Relaxed structures from a DFT study of an adlayer of atomic H on Rh(211)

They can include metastable forms and reference structures, such as a clean host or a free molecule. Learned potentials proposed many of the starting structures, and made any amorphous part.

A slab (H18Rh72), relaxed in rev-vdW-DF2 with the first 36 atoms held:
90
Lattice="10.4379 0 0 -2.0876 10.227 0 0 0 22.5" pbc="T T F"
Rh 9.394 0.852 6
Rh 7.307 2.557 6
Rh 5.219 4.261 6
Rh 3.131 5.966 6
Rh 1.044 7.67 6
Rh -1.044 9.375 6
Rh 3.479 0 6.778
Rh 1.392 1.704 6.778
Rh -0.696 3.409 6.778
Rh 7.654 5.114 6.778
Rh 5.567 6.818 6.778
Rh 3.479 8.523 6.778
Rh 5.915 0.852 7.556
Rh 3.827 2.557 7.556
Rh 1.74 4.261 7.556
Rh -0.348 5.966 7.556
Rh 8.002 7.67 7.556
Rh 5.915 9.375 7.556
Rh 0 0 8.334
Rh 8.35 1.704 8.334
Rh 6.263 3.409 8.334
Rh 4.175 5.114 8.334
Rh 2.088 6.818 8.334
Rh 0 8.523 8.334
Rh 2.436 0.852 9.112
Rh 0.348 2.557 9.112
Rh 8.698 4.261 9.112
Rh 6.611 5.966 9.112
Rh 4.523 7.67 9.112
Rh 2.436 9.375 9.112
Rh 6.959 0 9.89
Rh 4.871 1.704 9.89
Rh 2.783 3.409 9.89
Rh 0.696 5.114 9.89
Rh -1.392 6.818 9.89
Rh 6.959 8.523 9.89
Rh 9.389 0.846 10.642
Rh 7.301 2.55 10.642
Rh 5.214 4.255 10.642
Rh 3.126 5.959 10.642
Rh 1.039 7.664 10.642
Rh -1.049 9.368 10.642
Rh 1.378 1.687 11.421
Rh 9.728 3.392 11.421
Rh 7.641 5.096 11.422
Rh 5.553 6.801 11.421
Rh 3.466 8.505 11.421
Rh 1.378 10.21 11.421
Rh 5.914 0.851 12.189
Rh 3.826 2.555 12.19
Rh 1.739 4.26 12.19
Rh -0.349 5.964 12.19
Rh 8.001 7.669 12.189
Rh 5.914 9.373 12.189
Rh 8.332 1.681 13.031
Rh 6.244 3.385 13.031
Rh 4.156 5.09 13.031
Rh 2.069 6.795 13.031
Rh -0.019 8.499 13.031
Rh 8.331 10.204 13.031
Rh 2.426 0.84 13.786
Rh 0.339 2.545 13.785
Rh 8.689 4.25 13.785
Rh 6.602 5.954 13.785
Rh 4.514 7.659 13.786
Rh 2.427 9.363 13.785
H 9.649 1.163 14.201
H 7.561 2.868 14.201
H 5.474 4.572 14.201
H 3.385 6.276 14.201
H 1.298 7.982 14.201
H -0.789 9.686 14.201
Rh 6.96 0.001 14.491
Rh 4.872 1.705 14.491
Rh 2.785 3.409 14.491
Rh 0.696 5.114 14.491
Rh -1.391 6.819 14.491
Rh 6.96 8.523 14.491
H 3.721 0.295 14.96
H 1.633 1.999 14.96
H -0.454 3.704 14.961
H 7.896 5.409 14.96
H 5.807 7.114 14.96
H 3.722 8.816 14.96
H 6.262 1.278 15.483
H 4.175 2.981 15.484
H 2.089 4.685 15.483
H -0.001 6.392 15.483
H 8.35 8.096 15.484
H 6.263 9.801 15.483

A slab (H18Rh72), relaxed in rev-vdW-DF2 with the first 36 atoms held:
90
Lattice="10.4379 0 0 -2.0876 10.227 0 0 0 22.5" pbc="T T F"
Rh 9.394 0.852 6
Rh 7.307 2.557 6
Rh 5.219 4.261 6
Rh 3.131 5.966 6
Rh 1.044 7.67 6
Rh -1.044 9.375 6
Rh 3.479 0 6.778
Rh 1.392 1.704 6.778
Rh -0.696 3.409 6.778
Rh 7.654 5.114 6.778
Rh 5.567 6.818 6.778
Rh 3.479 8.523 6.778
Rh 5.915 0.852 7.556
Rh 3.827 2.557 7.556
Rh 1.74 4.261 7.556
Rh -0.348 5.966 7.556
Rh 8.002 7.67 7.556
Rh 5.915 9.375 7.556
Rh 0 0 8.334
Rh 8.35 1.704 8.334
Rh 6.263 3.409 8.334
Rh 4.175 5.114 8.334
Rh 2.088 6.818 8.334
Rh 0 8.523 8.334
Rh 2.436 0.852 9.112
Rh 0.348 2.557 9.112
Rh 8.698 4.261 9.112
Rh 6.611 5.966 9.112
Rh 4.523 7.67 9.112
Rh 2.436 9.375 9.112
Rh 6.959 0 9.89
Rh 4.871 1.704 9.89
Rh 2.783 3.409 9.89
Rh 0.696 5.114 9.89
Rh -1.392 6.818 9.89
Rh 6.959 8.523 9.89
Rh 9.382 0.842 10.638
Rh 7.294 2.548 10.642
Rh 5.205 4.25 10.644
Rh 3.119 5.952 10.649
Rh 1.038 7.663 10.642
Rh -1.05 9.364 10.636
Rh 1.376 1.684 11.413
Rh 9.72 3.39 11.422
Rh 7.637 5.101 11.423
Rh 5.554 6.804 11.423
Rh 3.473 8.504 11.425
Rh 1.384 10.206 11.418
Rh 5.916 0.847 12.205
Rh 3.826 2.55 12.197
Rh 1.737 4.254 12.196
Rh -0.343 5.964 12.186
Rh 8.008 7.674 12.197
Rh 5.921 9.377 12.204
Rh 0.015 0.014 13
Rh 8.372 1.688 13.033
Rh 6.242 3.382 13.03
Rh 4.16 5.091 13.04
Rh 2.063 6.8 13.036
Rh -0.038 8.526 13.017
Rh 2.403 0.822 13.746
Rh 0.342 2.527 13.751
Rh 8.706 4.253 13.777
Rh 6.613 5.958 13.78
Rh 4.521 7.659 13.773
Rh 2.407 9.362 13.777
H 7.537 2.947 14.178
H 5.474 4.573 14.2
H 3.379 6.282 14.2
H 1.261 7.999 14.198
Rh 4.856 1.698 14.495
Rh 2.783 3.397 14.496
Rh 0.705 5.105 14.493
Rh -1.361 6.817 14.486
Rh 7.006 8.538 14.544
Rh 4.877 10.222 14.552
H 8.189 1.163 14.709
H 8.093 9.86 14.697
H 3.703 0.284 14.94
H 1.621 1.978 14.935
H -0.454 3.687 14.942
H 7.91 5.418 14.946
H 5.857 7.154 14.959
H 3.72 8.845 14.96
H 4.145 2.946 15.513
H 2.071 4.646 15.506
H 0.002 6.362 15.503
H 6.165 1.192 15.555
H 8.316 7.986 15.562
H 6.094 9.576 15.631

A slab (H18Rh72), relaxed in rev-vdW-DF2 with the first 36 atoms held:
90
Lattice="10.4379 0 0 -2.0876 10.227 0 0 0 22.5" pbc="T T F"
Rh 9.394 0.852 6
Rh 7.307 2.557 6
Rh 5.219 4.261 6
Rh 3.131 5.966 6
Rh 1.044 7.67 6
Rh -1.044 9.375 6
Rh 3.479 0 6.778
Rh 1.392 1.704 6.778
Rh -0.696 3.409 6.778
Rh 7.654 5.114 6.778
Rh 5.567 6.818 6.778
Rh 3.479 8.523 6.778
Rh 5.915 0.852 7.556
Rh 3.827 2.557 7.556
Rh 1.74 4.261 7.556
Rh -0.348 5.966 7.556
Rh 8.002 7.67 7.556
Rh 5.915 9.375 7.556
Rh 0 0 8.334
Rh 8.35 1.704 8.334
Rh 6.263 3.409 8.334
Rh 4.175 5.114 8.334
Rh 2.088 6.818 8.334
Rh 0 8.523 8.334
Rh 2.436 0.852 9.112
Rh 0.348 2.557 9.112
Rh 8.698 4.261 9.112
Rh 6.611 5.966 9.112
Rh 4.523 7.67 9.112
Rh 2.436 9.375 9.112
Rh 6.959 0 9.89
Rh 4.871 1.704 9.89
Rh 2.783 3.409 9.89
Rh 0.696 5.114 9.89
Rh -1.392 6.818 9.89
Rh 6.959 8.523 9.89
Rh 9.39 0.845 10.643
Rh 7.301 2.549 10.644
Rh 5.209 4.248 10.647
Rh 3.128 5.956 10.638
Rh 1.038 7.658 10.642
Rh -1.052 9.366 10.639
Rh 1.374 1.688 11.416
Rh 9.726 3.396 11.425
Rh 7.639 5.098 11.421
Rh 5.556 6.801 11.425
Rh 3.466 8.504 11.42
Rh 1.376 10.205 11.421
Rh 5.915 0.856 12.189
Rh 3.821 2.553 12.195
Rh 1.736 4.262 12.194
Rh -0.354 5.967 12.203
Rh 8.003 7.676 12.198
Rh 5.908 9.376 12.189
Rh 8.336 1.673 13.031
Rh 6.247 3.389 13.038
Rh 4.152 5.09 13.033
Rh 2.068 6.792 13.028
Rh -0.019 8.545 13.029
Rh -2.08 10.197 13.021
Rh 2.412 0.835 13.755
Rh 0.34 2.529 13.783
Rh 8.69 4.253 13.78
Rh 6.598 5.96 13.779
Rh 4.509 7.663 13.785
Rh 2.426 9.379 13.776
H 9.668 1.134 14.199
H 7.563 2.861 14.197
H 5.475 4.568 14.2
H 3.376 6.277 14.2
H 1.373 7.972 14.173
Rh 6.953 0.008 14.494
Rh 4.862 1.709 14.494
Rh 2.778 3.407 14.496
Rh 0.695 5.107 14.494
Rh 6.942 8.544 14.489
Rh 9.036 6.844 14.552
H -0.55 8.318 14.691
H 3.709 0.292 14.948
H 1.626 1.988 14.954
H -0.456 3.702 14.952
H 7.93 5.428 14.973
H 5.804 7.122 14.952
H 3.719 8.825 14.958
H 6.238 1.264 15.498
H 4.153 2.967 15.501
H 2.064 4.657 15.507
H -0.05 6.312 15.539
H 6.241 9.8 15.504
H 8.18 7.948 15.6

A slab (H18Rh72), relaxed in rev-vdW-DF2 with the first 36 atoms held:
90
Lattice="10.4379 0 0 -2.0876 10.227 0 0 0 22.5" pbc="T T F"
Rh 9.394 0.852 6
Rh 7.307 2.557 6
Rh 5.219 4.261 6
Rh 3.131 5.966 6
Rh 1.044 7.67 6
Rh -1.044 9.375 6
Rh 3.479 0 6.778
Rh 1.392 1.704 6.778
Rh -0.696 3.409 6.778
Rh 7.654 5.114 6.778
Rh 5.567 6.818 6.778
Rh 3.479 8.523 6.778
Rh 5.915 0.852 7.556
Rh 3.827 2.557 7.556
Rh 1.74 4.261 7.556
Rh -0.348 5.966 7.556
Rh 8.002 7.67 7.556
Rh 5.915 9.375 7.556
Rh 0 0 8.334
Rh 8.35 1.704 8.334
Rh 6.263 3.409 8.334
Rh 4.175 5.114 8.334
Rh 2.088 6.818 8.334
Rh 0 8.523 8.334
Rh 2.436 0.852 9.112
Rh 0.348 2.557 9.112
Rh 8.698 4.261 9.112
Rh 6.611 5.966 9.112
Rh 4.523 7.67 9.112
Rh 2.436 9.375 9.112
Rh 6.959 0 9.89
Rh 4.871 1.704 9.89
Rh 2.783 3.409 9.89
Rh 0.696 5.114 9.89
Rh -1.392 6.818 9.89
Rh 6.959 8.523 9.89
Rh 9.383 0.846 10.642
Rh 7.296 2.549 10.634
Rh 5.203 4.248 10.647
Rh 3.122 5.961 10.639
Rh 1.033 7.659 10.648
Rh -1.052 9.366 10.639
Rh 1.379 1.684 11.424
Rh 9.728 3.39 11.414
Rh 7.635 5.098 11.423
Rh 5.553 6.802 11.418
Rh 3.469 8.508 11.427
Rh 1.382 10.207 11.414
Rh 5.924 0.853 12.2
Rh 3.828 2.546 12.205
Rh 1.746 4.26 12.191
Rh -0.348 5.954 12.191
Rh 8.014 7.676 12.196
Rh 5.921 9.365 12.198
Rh 8.317 1.707 13.018
Rh 6.288 3.393 13.029
Rh 4.155 5.094 13.033
Rh 2.06 6.794 13.031
Rh -0.027 8.528 13.025
Rh -2.07 10.216 13.024
Rh 2.423 0.825 13.75
Rh 0.335 2.544 13.774
Rh 8.689 4.232 13.752
Rh 6.62 5.956 13.77
Rh 4.521 7.658 13.779
Rh 2.415 9.359 13.776
H 9.583 1.264 14.187
H 5.447 4.649 14.177
H 3.383 6.274 14.198
H 1.266 8 14.2
Rh 2.782 3.398 14.494
Rh 0.702 5.102 14.495
Rh -1.362 6.798 14.49
Rh 4.891 10.214 14.49
Rh 4.897 1.694 14.552
Rh 6.993 8.517 14.551
H 6.175 2.823 14.688
H 8.261 9.655 14.689
H 1.623 1.981 14.935
H -0.458 3.692 14.946
H 7.901 5.394 14.936
H 3.725 8.812 14.939
H 3.724 0.326 14.962
H 5.825 7.149 14.965
H 4.103 2.904 15.545
H 2.061 4.642 15.51
H 0.001 6.355 15.51
H 6.139 1.076 15.606
H 8.248 7.901 15.595
H 6.201 9.721 15.554

A slab (H18Rh72), relaxed in rev-vdW-DF2 with the first 36 atoms held:
90
Lattice="10.4379 0 0 -2.0876 10.227 0 0 0 22.5" pbc="T T F"
Rh 9.394 0.852 6
Rh 7.307 2.557 6
Rh 5.219 4.261 6
Rh 3.131 5.966 6
Rh 1.044 7.67 6
Rh -1.044 9.375 6
Rh 3.479 0 6.778
Rh 1.392 1.704 6.778
Rh -0.696 3.409 6.778
Rh 7.654 5.114 6.778
Rh 5.567 6.818 6.778
Rh 3.479 8.522 6.778
Rh 5.915 0.852 7.556
Rh 3.827 2.557 7.556
Rh 1.74 4.261 7.556
Rh -0.348 5.966 7.556
Rh 8.002 7.67 7.556
Rh 5.915 9.375 7.556
Rh 0 0 8.334
Rh 8.35 1.704 8.334
Rh 6.263 3.409 8.334
Rh 4.175 5.114 8.334
Rh 2.088 6.818 8.334
Rh 0 8.522 8.334
Rh 2.436 0.852 9.112
Rh 0.348 2.557 9.112
Rh 8.698 4.261 9.112
Rh 6.611 5.966 9.112
Rh 4.523 7.67 9.112
Rh 2.436 9.375 9.112
Rh 6.959 0 9.89
Rh 4.871 1.704 9.89
Rh 2.783 3.409 9.89
Rh 0.696 5.114 9.89
Rh -1.392 6.818 9.89
Rh 6.959 8.522 9.89
Rh 9.378 0.832 10.644
Rh 7.29 2.537 10.644
Rh 5.203 4.242 10.644
Rh 3.115 5.946 10.644
Rh 1.028 7.651 10.644
Rh -1.06 9.354 10.644
Rh 1.377 1.686 11.416
Rh 9.727 3.39 11.416
Rh 7.64 5.095 11.415
Rh 5.552 6.799 11.416
Rh 3.465 8.504 11.416
Rh 1.376 10.208 11.416
Rh 5.914 0.851 12.211
Rh 3.826 2.555 12.211
Rh 1.739 4.259 12.21
Rh -0.349 5.964 12.211
Rh 8.001 7.669 12.211
Rh 5.913 9.373 12.211
Rh 0.007 0.008 13.008
Rh 8.357 1.713 13.007
Rh 6.27 3.418 13.006
Rh 4.182 5.122 13.007
Rh 2.095 6.826 13.007
Rh 0.007 8.531 13.007
Rh 2.414 0.826 13.735
Rh 0.327 2.531 13.734
Rh 8.678 4.236 13.734
Rh 6.59 5.941 13.734
Rh 4.502 7.645 13.734
Rh 2.415 9.349 13.734
Rh 6.972 0.016 14.542
Rh 4.884 1.72 14.542
Rh 2.796 3.425 14.541
Rh 0.71 5.13 14.541
Rh -1.378 6.835 14.542
Rh 6.972 8.539 14.542
H 8.055 1.345 14.7
H 5.968 3.048 14.701
H 3.881 4.752 14.701
H 1.794 6.456 14.7
H -0.295 8.161 14.7
H 8.056 9.867 14.701
H 3.74 0.322 14.923
H 1.653 2.024 14.923
H -0.433 3.73 14.923
H 7.917 5.434 14.923
H 5.83 7.138 14.923
H 3.741 8.843 14.923
H 6.091 1.069 15.631
H 4.002 2.771 15.631
H 1.916 4.476 15.631
H -0.171 6.182 15.631
H 8.177 7.885 15.631
H 6.091 9.589 15.631

A slab (H18Rh72), relaxed in rev-vdW-DF2 with the first 36 atoms held:
90
Lattice="10.4379 0 0 -2.0876 10.227 0 0 0 22.5" pbc="T T F"
Rh 9.394 0.852 6
Rh 7.307 2.557 6
Rh 5.219 4.261 6
Rh 3.131 5.966 6
Rh 1.044 7.67 6
Rh -1.044 9.375 6
Rh 3.479 0 6.778
Rh 1.392 1.704 6.778
Rh -0.696 3.409 6.778
Rh 7.654 5.114 6.778
Rh 5.567 6.818 6.778
Rh 3.479 8.522 6.778
Rh 5.915 0.852 7.556
Rh 3.827 2.557 7.556
Rh 1.74 4.261 7.556
Rh -0.348 5.966 7.556
Rh 8.002 7.67 7.556
Rh 5.915 9.375 7.556
Rh 0 0 8.334
Rh 8.35 1.704 8.334
Rh 6.263 3.409 8.334
Rh 4.175 5.114 8.334
Rh 2.088 6.818 8.334
Rh 0 8.522 8.334
Rh 2.436 0.852 9.112
Rh 0.348 2.557 9.112
Rh 8.698 4.261 9.112
Rh 6.611 5.966 9.112
Rh 4.523 7.67 9.112
Rh 2.436 9.375 9.112
Rh 6.959 0 9.89
Rh 4.871 1.704 9.89
Rh 2.783 3.409 9.89
Rh 0.696 5.114 9.89
Rh -1.392 6.818 9.89
Rh 6.959 8.522 9.89
Rh 9.389 0.845 10.642
Rh 7.301 2.55 10.643
Rh 5.213 4.254 10.642
Rh 3.126 5.959 10.643
Rh 1.038 7.663 10.642
Rh -1.049 9.368 10.642
Rh 1.378 1.687 11.422
Rh 9.728 3.392 11.422
Rh 7.641 5.096 11.422
Rh 5.553 6.801 11.422
Rh 3.465 8.505 11.422
Rh 1.378 10.21 11.422
Rh 5.913 0.85 12.191
Rh 3.826 2.555 12.191
Rh 1.738 4.259 12.191
Rh -0.349 5.964 12.191
Rh 8.001 7.668 12.191
Rh 5.913 9.373 12.191
Rh 8.332 1.681 13.032
Rh 6.244 3.386 13.032
Rh 4.157 5.09 13.032
Rh 2.069 6.795 13.032
Rh -0.019 8.499 13.032
Rh 8.332 10.204 13.032
Rh 2.427 0.841 13.787
Rh 0.339 2.546 13.787
Rh 8.689 4.25 13.786
Rh 6.602 5.955 13.787
Rh 4.514 7.659 13.787
Rh 2.427 9.364 13.787
H 9.646 1.16 14.199
H 7.558 2.864 14.199
H 5.471 4.569 14.199
H 3.383 6.274 14.199
H 1.295 7.978 14.199
H -0.792 9.682 14.199
Rh 6.959 0.001 14.494
Rh 4.872 1.705 14.494
Rh 2.784 3.41 14.494
Rh 0.696 5.114 14.494
Rh -1.391 6.819 14.494
Rh 6.959 8.523 14.494
H 3.721 0.296 14.963
H 1.633 2 14.963
H -0.455 3.704 14.963
H 7.896 5.41 14.963
H 5.808 7.114 14.963
H 3.721 8.818 14.963
H 6.253 1.267 15.494
H 4.166 2.971 15.494
H 2.078 4.676 15.494
H -0.009 6.38 15.494
H 8.341 8.084 15.495
H 6.253 9.789 15.494

A slab (H22Rh72), relaxed in rev-vdW-DF2 with the first 36 atoms held:
94
Lattice="10.4379 0 0 -2.0876 10.227 0 0 0 22.5" pbc="T T F"
Rh 9.394 0.852 6
Rh 7.307 2.557 6
Rh 5.219 4.261 6
Rh 3.131 5.966 6
Rh 1.044 7.67 6
Rh -1.044 9.375 6
Rh 3.479 0 6.778
Rh 1.392 1.704 6.778
Rh -0.696 3.409 6.778
Rh 7.654 5.114 6.778
Rh 5.567 6.818 6.778
Rh 3.479 8.523 6.778
Rh 5.915 0.852 7.556
Rh 3.827 2.557 7.556
Rh 1.74 4.261 7.556
Rh -0.348 5.966 7.556
Rh 8.002 7.67 7.556
Rh 5.915 9.375 7.556
Rh 0 0 8.334
Rh 8.35 1.704 8.334
Rh 6.263 3.409 8.334
Rh 4.175 5.114 8.334
Rh 2.088 6.818 8.334
Rh 0 8.523 8.334
Rh 2.436 0.852 9.112
Rh 0.348 2.557 9.112
Rh 8.698 4.261 9.112
Rh 6.611 5.966 9.112
Rh 4.523 7.67 9.112
Rh 2.436 9.375 9.112
Rh 6.959 0 9.89
Rh 4.871 1.704 9.89
Rh 2.783 3.409 9.89
Rh 0.696 5.114 9.89
Rh -1.392 6.818 9.89
Rh 6.959 8.523 9.89
Rh 9.386 0.843 10.627
Rh 7.293 2.546 10.637
Rh 5.2 4.242 10.647
Rh 3.116 5.943 10.647
Rh 1.036 7.655 10.637
Rh -1.051 9.365 10.627
Rh 1.379 1.688 11.412
Rh 9.724 3.394 11.418
Rh 7.635 5.096 11.425
Rh 5.551 6.798 11.427
Rh 3.466 8.5 11.425
Rh 1.38 10.206 11.418
Rh 5.921 0.858 12.2
Rh 3.82 2.547 12.213
Rh 1.732 4.253 12.213
Rh -0.343 5.973 12.2
Rh 8.015 7.686 12.19
Rh 5.928 9.39 12.19
Rh 0.008 0.009 12.987
Rh 8.372 1.68 13.018
Rh -0.029 8.539 13.019
Rh 6.248 3.393 13.06
Rh 4.163 5.098 13.07
Rh 2.075 6.8 13.06
Rh 2.393 0.817 13.736
Rh 0.322 2.508 13.736
Rh 8.711 4.266 13.753
Rh 6.635 5.999 13.759
Rh 4.551 7.701 13.759
Rh 2.438 9.389 13.753
H 7.649 2.921 14.137
H 1.332 8.078 14.137
H 5.561 4.676 14.168
H 3.47 6.384 14.168
Rh 6.99 8.561 14.542
Rh 4.837 1.666 14.564
Rh 2.736 3.352 14.564
Rh 0.665 5.072 14.564
Rh 9.042 6.83 14.55
Rh 4.883 10.225 14.55
H 8.169 1.188 14.711
H -0.469 8.241 14.711
H 8.072 9.886 14.693
H 5.882 2.943 14.771
H 3.783 4.633 14.767
H 1.708 6.351 14.771
H 3.695 0.268 14.955
H 1.596 1.954 14.957
H -0.476 3.674 14.955
H 7.922 5.422 14.959
H 5.85 7.165 14.957
H 3.728 8.846 14.959
H 6.106 1.09 15.622
H 3.97 2.739 15.644
H 1.89 4.438 15.644
H -0.153 6.201 15.622
H 8.174 7.883 15.645
H 6.089 9.586 15.645

A slab (H22Rh72), relaxed in rev-vdW-DF2 with the first 36 atoms held:
94
Lattice="10.4379 0 0 -2.0876 10.227 0 0 0 22.5" pbc="T T F"
Rh 9.394 0.852 6
Rh 7.307 2.557 6
Rh 5.219 4.261 6
Rh 3.131 5.966 6
Rh 1.044 7.67 6
Rh -1.044 9.375 6
Rh 3.479 0 6.778
Rh 1.392 1.704 6.778
Rh -0.696 3.409 6.778
Rh 7.654 5.114 6.778
Rh 5.567 6.818 6.778
Rh 3.479 8.523 6.778
Rh 5.915 0.852 7.556
Rh 3.827 2.557 7.556
Rh 1.74 4.261 7.556
Rh -0.348 5.966 7.556
Rh 8.002 7.67 7.556
Rh 5.915 9.375 7.556
Rh 0 0 8.334
Rh 8.35 1.704 8.334
Rh 6.263 3.409 8.334
Rh 4.175 5.114 8.334
Rh 2.088 6.818 8.334
Rh 0 8.523 8.334
Rh 2.436 0.852 9.112
Rh 0.348 2.557 9.112
Rh 8.698 4.261 9.112
Rh 6.611 5.966 9.112
Rh 4.523 7.67 9.112
Rh 2.436 9.375 9.112
Rh 6.959 0 9.89
Rh 4.871 1.704 9.89
Rh 2.783 3.409 9.89
Rh 0.696 5.114 9.89
Rh -1.392 6.818 9.89
Rh 6.959 8.523 9.89
Rh 9.384 0.842 10.637
Rh 7.294 2.545 10.642
Rh 5.208 4.245 10.639
Rh 3.124 5.956 10.633
Rh 1.036 7.657 10.638
Rh -1.053 9.365 10.629
Rh 1.375 1.687 11.419
Rh 9.722 3.39 11.424
Rh 7.638 5.096 11.429
Rh 5.558 6.804 11.418
Rh 3.466 8.502 11.427
Rh 1.377 10.206 11.417
Rh 5.92 0.858 12.2
Rh 3.823 2.55 12.202
Rh 1.745 4.271 12.192
Rh -0.342 5.973 12.197
Rh 8.009 7.679 12.196
Rh 5.916 9.376 12.203
Rh 4.155 5.086 13.017
Rh 2.077 6.799 13.047
Rh -0.027 8.546 13.026
Rh -2.069 10.203 13.022
Rh 8.343 1.688 13.059
Rh 6.243 3.397 13.058
Rh 2.413 0.833 13.748
Rh 0.371 2.559 13.759
Rh 8.715 4.282 13.76
Rh 6.605 5.967 13.765
Rh 4.523 7.658 13.766
Rh 2.427 9.387 13.751
H 9.733 1.223 14.144
H 1.333 8.07 14.137
H 7.636 2.961 14.162
H 5.425 4.697 14.198
H 3.515 6.249 14.196
Rh 2.779 3.4 14.496
Rh 4.834 1.682 14.569
Rh 0.69 5.093 14.569
Rh 9.034 6.82 14.55
Rh 6.959 8.512 14.552
Rh 4.843 10.188 14.563
H -0.466 8.226 14.714
H 8.143 9.715 14.715
H 7.975 1.236 14.771
H 5.893 2.942 14.776
H 1.711 6.381 14.775
H 1.629 1.989 14.947
H 3.695 0.28 14.965
H -0.456 3.695 14.966
H 7.916 5.416 14.966
H 5.814 7.143 14.972
H 3.703 8.793 14.963
H 6.072 1.053 15.635
H 4.031 2.833 15.604
H 1.988 4.529 15.594
H -0.147 6.216 15.618
H 6.111 9.611 15.624
H 8.135 7.835 15.66

A slab (H22Rh72), relaxed in rev-vdW-DF2 with the first 36 atoms held:
94
Lattice="10.4379 0 0 -2.0876 10.227 0 0 0 22.5" pbc="T T F"
Rh 9.394 0.852 6
Rh 7.307 2.557 6
Rh 5.219 4.261 6
Rh 3.131 5.966 6
Rh 1.044 7.67 6
Rh -1.044 9.375 6
Rh 3.479 0 6.778
Rh 1.392 1.704 6.778
Rh -0.696 3.409 6.778
Rh 7.654 5.114 6.778
Rh 5.567 6.818 6.778
Rh 3.479 8.523 6.778
Rh 5.915 0.852 7.556
Rh 3.827 2.557 7.556
Rh 1.74 4.261 7.556
Rh -0.348 5.966 7.556
Rh 8.002 7.67 7.556
Rh 5.915 9.375 7.556
Rh 0 0 8.334
Rh 8.35 1.704 8.334
Rh 6.263 3.409 8.334
Rh 4.175 5.114 8.334
Rh 2.088 6.818 8.334
Rh 0 8.523 8.334
Rh 2.436 0.852 9.112
Rh 0.348 2.557 9.112
Rh 8.698 4.261 9.112
Rh 6.611 5.966 9.112
Rh 4.523 7.67 9.112
Rh 2.436 9.375 9.112
Rh 6.959 0 9.89
Rh 4.871 1.704 9.89
Rh 2.783 3.409 9.89
Rh 0.696 5.114 9.89
Rh -1.392 6.818 9.89
Rh 6.959 8.523 9.89
Rh 9.39 0.843 10.634
Rh 7.299 2.55 10.633
Rh 5.21 4.249 10.641
Rh 3.121 5.955 10.641
Rh 1.039 7.662 10.633
Rh -1.052 9.369 10.634
Rh 1.378 1.688 11.431
Rh 9.731 3.394 11.417
Rh 7.639 5.095 11.428
Rh 5.548 6.795 11.423
Rh 3.464 8.504 11.429
Rh 1.379 10.213 11.417
Rh 5.916 0.856 12.194
Rh 3.827 2.557 12.203
Rh 1.74 4.262 12.202
Rh -0.345 5.968 12.194
Rh 8.009 7.679 12.188
Rh 5.923 9.383 12.188
Rh 8.327 1.683 13.016
Rh 6.25 3.386 13.049
Rh 2.068 6.801 13.049
Rh -0.016 8.495 13.016
Rh 8.337 10.21 13.042
Rh 4.167 5.104 13.066
Rh 2.431 0.832 13.765
Rh 0.329 2.548 13.767
Rh 8.693 4.256 13.773
Rh 6.633 5.988 13.767
Rh 4.54 7.696 13.768
Rh 2.432 9.368 13.774
H 9.588 1.286 14.199
H 7.692 2.84 14.2
H 5.552 4.668 14.165
H 3.463 6.374 14.165
H 1.241 8.107 14.202
H -0.662 9.652 14.196
Rh 9.045 6.813 14.492
Rh 4.866 10.225 14.492
Rh 4.856 1.671 14.568
Rh 2.744 3.361 14.561
Rh 0.666 5.093 14.568
Rh 6.956 8.519 14.572
H 5.877 2.96 14.772
H 3.788 4.639 14.767
H 1.724 6.352 14.773
H 7.993 9.791 14.779
H 3.719 0.283 14.98
H 1.605 1.967 14.97
H -0.466 3.701 14.979
H 7.893 5.404 14.956
H 5.811 7.117 14.976
H 3.716 8.814 14.956
H 6.151 1.12 15.598
H 3.99 2.754 15.636
H 1.901 4.462 15.636
H -0.133 6.251 15.598
H 8.258 7.953 15.589
H 6.14 9.68 15.588
